Relaxed structures from a DFT study of Ni on Si's site at the Si core of the basal 30° Shockley partial in SiC (P63mc)

They can include metastable forms and reference structures, such as a clean host or a free molecule. Learned potentials proposed many of the starting structures, and made any amorphous part.

The defect in the dipole's cell (C448NiSi447, charge +1, net moment 1 μB), relaxed in r2SCAN:
896
Lattice="19.1785 -20.1684 -0.681 18.2296 20.1684 0.7312 0 0 12.3107" pbc="T T T"
C 20.713 -0.31 0.023
Si 11.868 0.264 0.049
Si 17.144 0.312 0.038
Si 20.818 -2.198 0.142
C 15.395 -0.33 0.092
C 17.273 -17.957 0.185
Si 20.837 -17.332 0.191
C 20.888 -15.441 0.246
C 20.898 -5.351 0.247
Si 19.105 -4.728 0.233
C 19.054 -2.832 0.164
C 24.443 -2.792 0.197
Si 15.49 -2.219 0.197
Si 26.223 -2.152 0.223
C 15.555 -15.434 0.28
Si 19.116 -14.808 0.256
C 19.142 -12.912 0.289
C 24.502 -12.926 0.313
Si 15.587 -12.287 0.323
Si 20.927 -12.289 0.29
C 15.592 -10.404 0.325
C 20.933 -10.396 0.303
Si 17.37 -9.771 0.302
Si 22.714 -9.762 0.324
C 17.362 -7.879 0.286
C 22.707 -7.858 0.32
Si 15.582 -7.261 0.3
Si 20.918 -7.243 0.286
C 15.562 -5.376 0.274
Si 13.781 -4.757 0.314
Si 24.475 -4.695 0.283
C 13.742 -2.864 0.278
Si 10.249 -2.319 0.338
C 13.807 -12.905 0.363
C 10.257 -10.397 0.429
C 26.288 -10.402 0.384
Si 12.036 -9.777 0.377
Si 28.071 -9.769 0.449
C 12.033 -7.896 0.358
Si 10.252 -7.287 0.419
Si 26.285 -7.214 0.392
C 10.249 -5.416 0.423
C 26.281 -5.298 0.361
C 28.067 -7.854 0.474
Si 8.479 -4.786 0.496
Si 29.893 -4.703 0.534
C 8.486 -2.908 0.535
C 31.671 -5.347 0.589
C 29.935 -2.798 0.585
Si 4.998 -2.222 0.648
Si 8.667 0.247 0.592
C 3.219 -2.845 0.662
Si 31.757 -2.193 0.674
C 5.073 -0.328 0.747
C 31.892 -0.298 0.808
Si 3.326 0.312 0.774
Si 35.425 0.322 0.829
Si 30.172 0.366 0.866
C 3.426 2.203 0.87
Si 7.05 2.787 0.937
C 8.847 2.114 0.989
C 30.224 2.249 1.008
Si 33.747 2.848 0.953
C 7.09 4.685 0.995
Si 5.304 5.338 0.963
Si 7.112 7.86 1.04
Si 28.498 2.933 1.147
Si 10.697 5.297 1.122
Si 32.023 5.377 1.066
C 10.69 7.213 1.123
C 28.485 4.796 1.17
Si 26.708 5.411 1.25
C 26.709 7.287 1.237
Si 12.472 7.853 1.206
Si 28.487 7.9 1.175
C 12.464 9.755 1.215
Si 24.926 10.397 1.23
C 24.928 12.277 1.224
Si 12.472 12.923 1.244
C 24.979 2.264 1.326
C 12.497 4.684 1.26
C 23.177 4.755 1.329
Si 16.075 5.35 1.331
Si 21.398 5.376 1.349
C 16.051 7.247 1.285
C 21.383 7.266 1.313
Si 17.826 7.877 1.306
Si 23.153 7.895 1.288
C 17.817 9.766 1.293
C 23.149 9.773 1.268
Si 14.248 10.39 1.261
Si 19.595 10.4 1.293
C 14.252 12.293 1.279
C 19.603 12.293 1.299
Si 17.827 12.915 1.307
Si 23.158 12.908 1.27
C 17.852 14.805 1.336
C 23.174 14.79 1.3
Si 16.081 15.438 1.333
Si 21.41 15.43 1.335
C 14.34 2.19 1.426
C 19.704 2.217 1.436
Si 12.523 2.786 1.356
Si 17.914 2.838 1.433
Si 23.206 2.873 1.382
C 17.864 4.727 1.363
C 16.131 17.335 1.392
Si 17.924 17.964 1.411
C 23.354 -0.291 1.542
Si 19.804 0.322 1.545
Si 25.087 0.385 1.482
C 18.003 19.859 1.489
C 18.059 -0.321 1.582
Si 14.451 0.298 1.605
C 19.932 -17.959 1.715
Si 18.171 -17.327 1.733
C 16.394 -2.846 1.736
C 21.734 -2.818 1.703
Si 18.149 -2.21 1.691
Si 23.503 -2.175 1.7
C 12.663 -0.352 1.697
C 18.217 -15.439 1.789
Si 16.45 -14.803 1.82
Si 21.794 -14.814 1.794
C 21.819 -12.915 1.827
Si 18.254 -12.289 1.833
Si 23.607 -12.293 1.85
C 18.26 -10.401 1.84
Si 20.039 -9.767 1.839
C 14.694 -7.882 1.848
C 20.031 -7.87 1.826
Si 18.247 -7.252 1.818
C 18.226 -5.364 1.784
C 23.584 -5.328 1.824
Si 16.44 -4.74 1.795
Si 21.782 -4.716 1.78
C 27.196 -2.721 1.831
Si 12.828 -2.235 1.81
C 16.472 -12.912 1.853
Si 12.924 -12.278 1.913
C 12.926 -10.402 1.907
C 23.61 -10.395 1.869
Si 14.702 -9.772 1.867
Si 25.394 -9.76 1.914
C 25.388 -7.846 1.921
Si 12.913 -7.268 1.885
Si 23.598 -7.229 1.863
C 12.894 -5.381 1.869
Si 11.113 -4.76 1.945
Si 27.187 -4.662 1.909
Si 9.364 -9.777 1.976
C 9.362 -7.902 1.963
Si 7.589 -7.278 2.023
Si 28.965 -7.225 2.03
C 7.598 -5.403 2.046
C 28.973 -5.314 2.044
C 11.067 -2.834 1.952
Si 5.838 -4.751 2.104
Si 7.665 -2.26 2.117
Si 29.031 -2.158 2.109
Si 32.581 -4.72 2.152
C 5.876 -2.857 2.162
C 32.628 -2.821 2.215
Si 2.349 -2.209 2.212
C 7.826 -0.368 2.195
Si 34.432 -2.201 2.257
C 2.42 -0.314 2.29
Si 0.669 0.319 2.31
Si 6.026 0.287 2.276
C 29.29 -0.263 2.366
C 34.518 -0.305 2.354
Si 32.763 0.333 2.387
C 6.126 2.175 2.443
Si 4.345 2.82 2.427
Ni 27.599 0.473 2.461
C 32.848 2.22 2.486
C 4.395 4.714 2.485
Si 9.781 2.727 2.62
Si 31.103 2.867 2.559
C 9.791 4.646 2.625
C 31.127 4.75 2.61
Si 8.001 5.309 2.558
C 8.008 7.223 2.584
C 27.599 2.342 2.699
Si 29.371 5.408 2.696
C 29.375 7.284 2.704
Si 9.792 7.849 2.652
C 9.787 9.757 2.678
Si 11.569 10.393 2.744
Si 25.821 2.899 2.842
C 25.828 4.777 2.808
Si 13.394 5.329 2.801
C 13.375 7.232 2.76
C 24.044 7.277 2.826
Si 15.153 7.867 2.812
Si 20.491 7.886 2.85
Si 25.817 7.9 2.781
C 15.143 9.761 2.806
C 20.485 9.771 2.831
C 25.815 9.772 2.761
Si 16.924 10.395 2.829
Si 22.261 10.402 2.811
C 11.568 12.303 2.768
C 16.93 12.293 2.841
C 22.267 12.289 2.812
Si 15.152 12.916 2.827
Si 20.495 12.915 2.839
C 11.607 2.135 2.898
C 22.351 2.232 2.943
C 15.19 4.714 2.87
C 20.525 4.737 2.9
Si 18.741 5.362 2.895
Si 24.047 5.394 2.853
C 18.72 7.256 2.853
C 15.176 14.81 2.856
C 20.516 14.801 2.868
Si 18.749 15.436 2.884
C 18.794 17.33 2.94
C 17.037 2.206 2.982
Si 15.237 2.824 2.954
Si 20.569 2.85 2.962
C 15.404 -0.335 3.136
C 20.699 -0.311 3.103
C 25.95 -0.235 3.051
Si 17.148 0.311 3.095
Si 22.441 0.339 3.063
C 19.05 -2.833 3.244
Si 20.812 -2.199 3.221
C 17.271 -17.956 3.261
Si 20.839 -17.332 3.266
C 20.889 -15.442 3.323
Si 19.116 -14.808 3.333
C 15.563 -5.377 3.349
C 20.896 -5.352 3.325
Si 19.103 -4.729 3.312
C 13.743 -2.868 3.335
C 24.445 -2.776 3.275
Si 15.491 -2.223 3.262
Si 26.239 -2.117 3.311
Si 11.792 0.254 3.298
C 15.554 -15.434 3.357
C 13.807 -12.905 3.44
C 19.142 -12.913 3.366
C 24.5 -12.922 3.39
Si 15.587 -12.287 3.399
Si 20.927 -12.289 3.367
C 15.592 -10.404 3.399
C 20.932 -10.397 3.38
Si 17.37 -9.772 3.379
Si 22.714 -9.763 3.402
C 12.033 -7.896 3.435
C 17.362 -7.879 3.362
C 22.706 -7.86 3.397
Si 15.582 -7.262 3.377
Si 20.917 -7.244 3.364
C 26.281 -5.298 3.439
Si 13.782 -4.759 3.386
Si 24.479 -4.69 3.362
C 10.256 -10.395 3.506
C 26.288 -10.402 3.462
Si 12.036 -9.776 3.452
Si 28.071 -9.768 3.527
Si 10.252 -7.289 3.487
Si 26.284 -7.214 3.47
C 10.248 -5.418 3.493
C 28.067 -7.852 3.551
Si 8.476 -4.792 3.585
Si 29.889 -4.692 3.614
C 8.474 -2.919 3.646
Si 10.229 -2.318 3.599
C 31.667 -5.342 3.667
C 3.22 -2.845 3.734
C 29.922 -2.777 3.671
Si 5 -2.222 3.718
Si 31.743 -2.18 3.758
C 5.083 -0.327 3.79
Si 3.33 0.312 3.831
Si 8.594 0.262 3.841
C 31.84 -0.286 3.909
Si 35.424 0.323 3.905
C 3.429 2.202 3.945
Si 30.075 0.372 3.975
Si 7.037 2.802 4.022
Si 33.745 2.848 4.031
Si 5.3 5.343 4.041
C 8.812 2.138 4.085
C 30.202 2.246 4.099
C 7.082 4.696 4.074
Si 32.022 5.376 4.143
Si 7.111 7.86 4.117
C 10.218 -0.508 4.161
Si 28.468 2.906 4.239
C 28.478 4.786 4.241
Si 10.699 5.297 4.197
C 10.69 7.213 4.2
C 12.503 4.689 4.331
Si 26.708 5.41 4.326
C 26.708 7.287 4.313
Si 12.472 7.853 4.283
Si 28.486 7.902 4.251
C 12.464 9.755 4.292
C 23.149 9.774 4.345
Si 14.247 10.391 4.338
Si 24.926 10.398 4.306
C 24.929 12.279 4.301
Si 12.47 12.926 4.322
Si 23.158 12.908 4.346
C 24.98 2.261 4.414
Si 12.536 2.796 4.428
C 17.863 4.725 4.442
C 23.177 4.755 4.409
Si 16.074 5.349 4.409
Si 21.398 5.376 4.426
C 16.051 7.246 4.363
C 21.382 7.266 4.391
Si 17.826 7.877 4.384
Si 23.152 7.896 4.366
C 17.817 9.766 4.371
Si 19.595 10.4 4.371
C 14.25 12.295 4.357
C 19.602 12.293 4.377
Si 17.827 12.915 4.384
C 17.851 14.805 4.414
C 23.174 14.791 4.373
Si 16.081 15.439 4.41
Si 21.41 15.431 4.41
C 14.357 2.191 4.499
C 19.702 2.216 4.517
Si 17.911 2.836 4.512
Si 23.208 2.871 4.463
C 16.131 17.335 4.468
Si 17.923 17.964 4.488
C 23.332 -0.29 4.619
Si 19.794 0.321 4.626
Si 25.066 0.373 4.561
C 18.002 19.859 4.567
C 18.041 -0.32 4.663
Si 14.537 0.297 4.667
C 19.935 -17.96 4.792
Si 18.171 -17.328 4.809
C 16.383 -2.843 4.815
C 21.729 -2.821 4.779
Si 18.141 -2.209 4.77
Si 23.495 -2.174 4.779
C 12.848 -0.368 4.754
C 18.217 -15.439 4.866
Si 16.45 -14.803 4.897
Si 21.791 -14.81 4.873
C 16.471 -12.911 4.93
C 21.818 -12.913 4.905
Si 18.253 -12.288 4.91
Si 23.607 -12.293 4.928
C 18.259 -10.401 4.917
C 23.61 -10.395 4.947
Si 14.707 -9.778 4.945
Si 20.039 -9.767 4.916
C 14.705 -7.895 4.926
C 20.03 -7.871 4.904
Si 18.245 -7.253 4.896
Si 23.597 -7.231 4.939
C 12.928 -5.42 4.946
C 18.222 -5.364 4.862
C 23.582 -5.331 4.898
Si 16.435 -4.738 4.874
Si 21.781 -4.718 4.857
C 27.193 -2.726 4.91
Si 12.873 -2.262 4.884
Si 12.924 -12.276 4.989
C 12.928 -10.4 4.984
Si 25.394 -9.76 4.991
C 9.365 -7.894 5.042
C 25.388 -7.846 4.998
Si 12.93 -7.287 4.962
Si 11.153 -4.839 5.019
Si 27.186 -4.659 4.986
C 11.167 -3.01 5.021
Si 9.366 -9.773 5.054
Si 7.588 -7.28 5.102
Si 28.965 -7.223 5.107
C 7.59 -5.408 5.126
C 28.972 -5.312 5.122
Si 5.828 -4.757 5.183
Si 32.582 -4.721 5.228
C 5.843 -2.871 5.241
Si 7.602 -2.252 5.199
Si 29.017 -2.141 5.215
C 32.631 -2.823 5.288
Si 2.355 -2.209 5.289
Si 34.432 -2.2 5.332
C 7.615 -0.359 5.295
C 2.438 -0.313 5.365
C 34.52 -0.304 5.426
Si 0.676 0.318 5.386
Si 5.929 0.303 5.367
C 29.15 -0.256 5.495
Si 32.768 0.334 5.453
C 6.101 2.188 5.523
Si 4.335 2.832 5.507
C 32.847 2.222 5.562
Si 31.099 2.868 5.633
C 4.389 4.721 5.563
Si 8.003 5.31 5.635
Si 9.799 2.74 5.687
C 9.797 4.653 5.702
C 31.127 4.751 5.687
C 8.008 7.223 5.662
Si 9.793 7.849 5.73
C 27.582 2.367 5.788
Si 29.372 5.414 5.764
C 13.373 7.23 5.839
C 29.376 7.289 5.777
C 9.787 9.757 5.756
C 25.816 9.776 5.838
Si 11.569 10.393 5.821
C 11.568 12.304 5.846
C 10.244 -0.516 5.901
Si 25.83 2.932 5.916
C 25.819 4.796 5.886
Si 13.392 5.326 5.882
Si 24.047 5.402 5.931
C 18.72 7.256 5.93
C 24.041 7.283 5.903
Si 15.152 7.866 5.889
Si 20.492 7.886 5.927
Si 25.816 7.903 5.858
C 15.142 9.76 5.883
C 20.486 9.771 5.909
Si 16.924 10.395 5.907
Si 22.262 10.403 5.889
C 16.93 12.292 5.918
C 22.268 12.291 5.889
Si 15.152 12.916 5.905
Si 20.495 12.915 5.916
C 15.176 14.809 5.933
C 20.518 14.802 5.945
C 11.638 2.154 5.958
C 22.353 2.231 6.025
Si 15.234 2.823 6.035
Si 20.571 2.85 6.041
C 15.189 4.713 5.951
C 20.526 4.737 5.978
Si 18.743 5.362 5.972
Si 18.75 15.436 5.961
C 18.798 17.331 6.017
C 25.937 -0.286 6.082
Si 22.44 0.338 6.142
Si 27.581 0.55 6.137
C 17.035 2.206 6.065
C 15.396 -0.331 6.248
C 20.699 -0.312 6.183
Si 11.868 0.264 6.204
Si 17.145 0.312 6.195
C 17.271 -17.956 6.338
Si 20.837 -17.332 6.345
C 19.05 -2.834 6.32
Si 20.812 -2.201 6.299
C 15.553 -15.434 6.435
C 20.888 -15.441 6.401
Si 19.116 -14.807 6.411
C 19.142 -12.912 6.444
Si 20.927 -12.289 6.445
C 17.362 -7.879 6.442
Si 20.917 -7.244 6.442
C 15.562 -5.376 6.43
C 20.896 -5.353 6.402
Si 19.103 -4.729 6.389
Si 24.47 -4.698 6.44
C 13.742 -2.864 6.434
C 24.428 -2.8 6.352
Si 15.491 -2.22 6.353
Si 26.201 -2.14 6.368
C 13.805 -12.904 6.518
C 24.502 -12.925 6.468
Si 15.586 -12.287 6.478
C 15.592 -10.404 6.48
C 20.932 -10.397 6.458
C 26.288 -10.402 6.539
Si 12.037 -9.776 6.532
Si 17.37 -9.771 6.458
Si 22.714 -9.762 6.479
C 12.033 -7.895 6.513
C 22.706 -7.859 6.474
Si 15.582 -7.261 6.456
Si 26.284 -7.213 6.548
C 26.279 -5.297 6.517
Si 13.781 -4.757 6.469
Si 10.249 -2.319 6.493
C 10.258 -10.396 6.584
Si 28.071 -9.768 6.604
C 28.067 -7.852 6.628
Si 10.253 -7.287 6.574
C 10.249 -5.416 6.578
C 31.672 -5.347 6.744
Si 8.479 -4.786 6.651
Si 29.895 -4.698 6.691
C 8.486 -2.908 6.691
C 29.938 -2.797 6.745
Si 8.667 0.247 6.747
C 3.219 -2.845 6.817
Si 4.998 -2.222 6.804
Si 31.754 -2.19 6.832
C 5.073 -0.328 6.902
Si 3.326 0.312 6.928
C 31.879 -0.295 6.975
Si 30.145 0.347 7.044
Si 35.422 0.322 6.98
C 3.426 2.203 7.025
C 8.847 2.114 7.144
Si 7.051 2.787 7.092
Si 33.744 2.848 7.106
Si 5.304 5.338 7.118
C 30.203 2.243 7.172
C 7.09 4.686 7.15
Si 32.02 5.377 7.22
Si 7.112 7.86 7.195
Si 28.482 2.971 7.299
C 28.489 4.823 7.321
Si 10.697 5.297 7.277
C 10.69 7.213 7.279
Si 28.487 7.902 7.329
C 12.497 4.684 7.415
Si 26.709 5.422 7.402
C 16.052 7.247 7.44
C 26.708 7.295 7.391
Si 12.472 7.853 7.361
Si 23.152 7.898 7.444
C 12.464 9.755 7.369
C 17.817 9.766 7.448
C 23.149 9.775 7.424
Si 14.248 10.39 7.416
Si 19.596 10.4 7.449
Si 24.926 10.398 7.385
C 14.252 12.293 7.434
C 24.929 12.278 7.38
Si 12.472 12.924 7.399
Si 23.158 12.908 7.426
C 24.996 2.252 7.488
Si 12.523 2.786 7.511
Si 23.219 2.868 7.541
C 17.865 4.726 7.519
C 23.181 4.753 7.486
Si 16.075 5.35 7.486
Si 21.401 5.374 7.505
C 21.383 7.265 7.469
Si 17.826 7.877 7.462
C 19.603 12.293 7.454
Si 17.827 12.915 7.462
C 17.852 14.805 7.49
C 23.174 14.79 7.455
Si 16.081 15.439 7.487
Si 21.41 15.431 7.49
C 16.13 17.335 7.545
Si 25.07 0.356 7.623
C 14.34 2.189 7.582
C 19.705 2.216 7.595
Si 17.915 2.838 7.59
Si 17.923 17.964 7.565
C 18.001 19.859 7.642
C 18.06 -0.322 7.741
C 23.343 -0.297 7.705
Si 19.804 0.322 7.707
Si 18.149 -2.21 7.848
Si 14.451 0.298 7.76
C 19.932 -17.959 7.869
Si 18.171 -17.327 7.886
C 18.217 -15.439 7.943
Si 21.794 -14.814 7.95
C 18.225 -5.364 7.94
Si 21.78 -4.719 7.936
C 16.394 -2.847 7.892
C 21.729 -2.822 7.859
Si 23.497 -2.183 7.857
C 12.663 -0.352 7.852
Si 16.45 -14.803 7.973
C 16.472 -12.912 8.007
C 21.819 -12.915 7.982
Si 18.253 -12.289 7.988
Si 23.607 -12.293 8.005
C 18.26 -10.401 7.995
C 23.61 -10.395 8.024
Si 14.703 -9.771 8.022
Si 20.039 -9.767 7.994
C 14.694 -7.882 8.004
C 20.031 -7.871 7.982
Si 12.913 -7.267 8.04
Si 18.247 -7.253 7.974
Si 23.597 -7.231 8.019
C 12.894 -5.381 8.024
C 23.581 -5.334 7.98
Si 16.44 -4.74 7.951
C 27.206 -2.719 7.978
Si 12.828 -2.235 7.965
Si 12.925 -12.275 8.069
C 12.927 -10.4 8.062
Si 9.365 -9.777 8.132
Si 25.394 -9.76 8.069
C 9.362 -7.902 8.119
C 25.388 -7.847 8.076
Si 11.113 -4.76 8.1
Si 27.191 -4.657 8.06
C 11.067 -2.834 8.107
Si 7.589 -7.278 8.178
Si 28.966 -7.225 8.185
C 7.598 -5.403 8.201
C 28.975 -5.316 8.199
Si 5.838 -4.751 8.26
Si 32.583 -4.723 8.306
C 5.876 -2.857 8.317
Si 7.665 -2.26 8.272
Si 29.053 -2.162 8.286
C 32.633 -2.824 8.369
Si 2.348 -2.209 8.367
Si 34.435 -2.201 8.411
C 7.826 -0.368 8.35
C 2.42 -0.314 8.444
Si 6.026 0.287 8.431
C 34.524 -0.306 8.508
Si 0.669 0.319 8.464
Si 32.772 0.331 8.537
Si 27.642 0.548 8.509
C 29.28 -0.293 8.59
C 6.125 2.174 8.598
C 32.85 2.22 8.64
Si 4.345 2.82 8.582
C 4.395 4.714 8.64
Si 31.103 2.866 8.708
Si 8.001 5.309 8.714
C 8.008 7.223 8.739
Si 9.78 2.727 8.775
C 9.791 4.646 8.781
C 31.127 4.75 8.765
Si 29.373 5.416 8.85
Si 9.792 7.849 8.807
C 9.787 9.757 8.833
C 27.623 2.365 8.866
C 13.375 7.232 8.916
C 29.376 7.29 8.862
Si 25.817 7.903 8.937
C 25.816 9.774 8.917
Si 11.569 10.392 8.899
C 11.569 12.302 8.923
Si 25.854 2.922 8.99
C 15.19 4.714 9.026
C 25.828 4.79 8.961
Si 13.394 5.329 8.956
Si 24.053 5.399 9.007
C 18.721 7.255 9.008
C 24.043 7.281 8.981
Si 15.153 7.866 8.967
Si 20.492 7.885 9.005
C 15.143 9.76 8.961
C 20.485 9.77 8.987
Si 16.925 10.395 8.984
Si 22.261 10.402 8.967
C 16.931 12.292 8.996
C 22.267 12.289 8.967
Si 15.153 12.915 8.983
Si 20.495 12.915 8.994
C 15.178 14.809 9.011
C 20.516 14.801 9.023
Si 18.749 15.436 9.039
C 11.607 2.135 9.053
C 17.036 2.206 9.138
C 22.359 2.23 9.101
Si 15.237 2.824 9.11
Si 20.574 2.849 9.119
C 20.527 4.736 9.056
Si 18.743 5.362 9.05
C 18.794 17.33 9.094
C 26.068 -0.246 9.18
Si 22.454 0.338 9.225
C 15.404 -0.335 9.292
C 20.709 -0.31 9.267
Si 17.148 0.311 9.253
C 17.274 -17.956 9.415
Si 20.838 -17.333 9.421
C 19.052 -2.833 9.402
C 24.45 -2.787 9.426
Si 15.491 -2.223 9.418
Si 20.815 -2.199 9.379
Si 26.236 -2.124 9.446
C 15.555 -15.433 9.512
C 20.889 -15.442 9.478
Si 19.116 -14.808 9.488
C 19.142 -12.913 9.521
C 24.5 -12.922 9.546
Si 20.927 -12.289 9.523
C 20.932 -10.397 9.536
Si 17.37 -9.771 9.535
C 17.362 -7.879 9.518
Si 15.582 -7.262 9.533
Si 20.918 -7.244 9.52
C 15.563 -5.377 9.504
C 20.896 -5.352 9.482
Si 13.782 -4.759 9.542
Si 19.104 -4.729 9.468
Si 24.478 -4.692 9.515
C 13.743 -2.868 9.491
Si 11.791 0.254 9.453
C 13.807 -12.904 9.595
Si 15.587 -12.287 9.554
C 15.593 -10.404 9.555
C 26.288 -10.402 9.617
Si 12.037 -9.776 9.608
Si 22.714 -9.763 9.557
C 12.033 -7.895 9.59
C 22.706 -7.861 9.553
Si 10.252 -7.289 9.642
Si 26.285 -7.214 9.624
C 10.247 -5.418 9.648
C 26.283 -5.298 9.592
C 10.257 -10.395 9.663
Si 28.071 -9.769 9.682
C 28.067 -7.854 9.706
Si 8.476 -4.792 9.74
C 31.673 -5.35 9.823
Si 29.896 -4.706 9.771
C 8.474 -2.919 9.801
C 29.939 -2.805 9.832
Si 10.229 -2.318 9.754
C 3.22 -2.845 9.889
Si 5 -2.222 9.873
Si 31.755 -2.19 9.915
C 5.082 -0.327 9.945
Si 3.33 0.312 9.986
Si 8.594 0.262 9.996
C 31.873 -0.294 10.069
Si 35.43 0.322 10.059
Si 30.132 0.358 10.12
C 3.428 2.202 10.1
C 8.812 2.138 10.241
Si 7.036 2.803 10.177
Si 33.749 2.849 10.182
C 7.082 4.696 10.229
Si 5.3 5.343 10.196
C 10.218 -0.508 10.316
C 30.218 2.24 10.255
Si 32.024 5.379 10.296
Si 7.111 7.86 10.273
Si 28.494 2.926 10.376
C 28.486 4.793 10.406
Si 10.699 5.297 10.352
C 10.69 7.213 10.355
Si 12.472 7.852 10.438
Si 28.487 7.903 10.409
C 12.464 9.754 10.447
C 12.502 4.689 10.486
Si 26.712 5.413 10.48
C 16.051 7.246 10.518
C 21.384 7.265 10.546
C 26.71 7.289 10.469
Si 17.826 7.877 10.54
Si 23.153 7.897 10.521
C 17.817 9.766 10.526
C 23.15 9.775 10.501
Si 14.248 10.39 10.493
Si 19.596 10.399 10.527
Si 24.926 10.398 10.463
C 14.253 12.292 10.512
C 19.603 12.292 10.533
C 24.929 12.279 10.456
Si 12.473 12.921 10.477
Si 17.827 12.915 10.54
Si 23.158 12.908 10.501
C 23.174 14.791 10.528
C 25.006 2.265 10.561
Si 12.536 2.796 10.583
Si 23.221 2.87 10.615
C 17.863 4.725 10.597
C 23.183 4.753 10.563
Si 16.074 5.349 10.564
Si 21.402 5.375 10.582
C 17.852 14.805 10.569
Si 16.082 15.437 10.566
Si 21.41 15.431 10.565
C 16.133 17.334 10.623
Si 17.925 17.963 10.644
Si 25.131 0.385 10.68
C 14.356 2.191 10.654
C 19.702 2.216 10.671
Si 17.912 2.836 10.667
C 18.006 19.859 10.722
C 18.043 -0.32 10.819
C 23.391 -0.288 10.777
Si 14.536 0.297 10.822
Si 19.797 0.321 10.783
C 19.935 -17.96 10.948
C 21.74 -2.817 10.935
Si 18.143 -2.209 10.926
Si 23.512 -2.178 10.93
C 12.847 -0.367 10.909
Si 18.172 -17.329 10.965
C 18.217 -15.439 11.022
Si 21.791 -14.811 11.028
C 18.222 -5.363 11.018
Si 16.435 -4.738 11.029
Si 21.784 -4.716 11.012
C 16.384 -2.843 10.971
Si 12.873 -2.262 11.039
Si 16.45 -14.803 11.052
C 16.471 -12.912 11.086
C 21.818 -12.913 11.06
Si 12.925 -12.277 11.146
Si 18.253 -12.289 11.066
Si 23.606 -12.293 11.083
C 12.927 -10.4 11.14
C 18.26 -10.401 11.073
C 23.61 -10.395 11.103
Si 14.707 -9.778 11.1
Si 20.039 -9.767 11.072
Si 25.394 -9.76 11.147
C 14.705 -7.895 11.081
C 20.03 -7.87 11.06
Si 12.93 -7.288 11.118
Si 18.245 -7.252 11.052
Si 23.598 -7.23 11.095
C 12.927 -5.421 11.102
C 23.585 -5.331 11.054
Si 27.188 -4.664 11.138
C 27.199 -2.729 11.062
Si 9.366 -9.773 11.21
C 9.365 -7.895 11.197
C 25.389 -7.846 11.153
Si 11.153 -4.839 11.174
C 11.167 -3.01 11.177
Si 7.588 -7.279 11.258
Si 28.965 -7.229 11.263
C 7.59 -5.408 11.281
C 28.973 -5.321 11.278
Si 5.828 -4.757 11.338
Si 32.584 -4.725 11.383
C 5.843 -2.871 11.397
C 32.637 -2.828 11.446
Si 7.602 -2.252 11.354
Si 2.356 -2.209 11.445
Si 29.028 -2.167 11.354
Si 34.438 -2.202 11.488
C 7.614 -0.359 11.45
C 2.438 -0.314 11.521
Si 0.677 0.318 11.543
Si 5.929 0.303 11.522
C 29.179 -0.269 11.622
C 34.535 -0.307 11.583
Si 32.791 0.334 11.604
C 6.101 2.188 11.678
C 32.859 2.222 11.716
Si 4.334 2.832 11.662
C 4.388 4.721 11.719
Si 9.799 2.74 11.843
Si 31.116 2.873 11.781
C 31.132 4.753 11.841
Si 8.003 5.31 11.791
C 8.008 7.223 11.817
C 27.601 2.336 11.945
C 9.797 4.653 11.857
Si 29.376 5.411 11.922
C 29.376 7.286 11.938
Si 9.793 7.848 11.885
C 9.787 9.756 11.911
C 25.827 4.788 12.041
Si 13.392 5.326 12.037
C 13.373 7.23 11.995
Si 15.152 7.866 12.045
Si 25.818 7.901 12.014
C 15.143 9.759 12.039
C 25.817 9.774 11.994
Si 11.569 10.392 11.977
Si 22.262 10.402 12.045
C 11.569 12.301 12.001
C 22.268 12.29 12.045
C 10.244 -0.516 12.056
C 11.637 2.154 12.113
Si 25.831 2.926 12.076
C 15.189 4.713 12.106
C 20.527 4.736 12.132
Si 18.743 5.362 12.127
Si 24.05 5.399 12.085
C 18.721 7.256 12.085
C 24.044 7.28 12.059
Si 20.492 7.886 12.082
C 20.486 9.771 12.064
Si 16.924 10.394 12.062
C 16.931 12.291 12.074
Si 15.153 12.914 12.06
Si 20.496 12.915 12.072
C 15.179 14.807 12.089
C 20.518 14.802 12.101
Si 18.751 15.436 12.117
Si 27.645 0.538 12.172
C 17.034 2.206 12.219
C 22.357 2.231 12.172
Si 15.233 2.823 12.19
Si 20.572 2.849 12.193
C 18.798 17.331 12.173
C 26.022 -0.269 12.286
Si 22.46 0.341 12.29
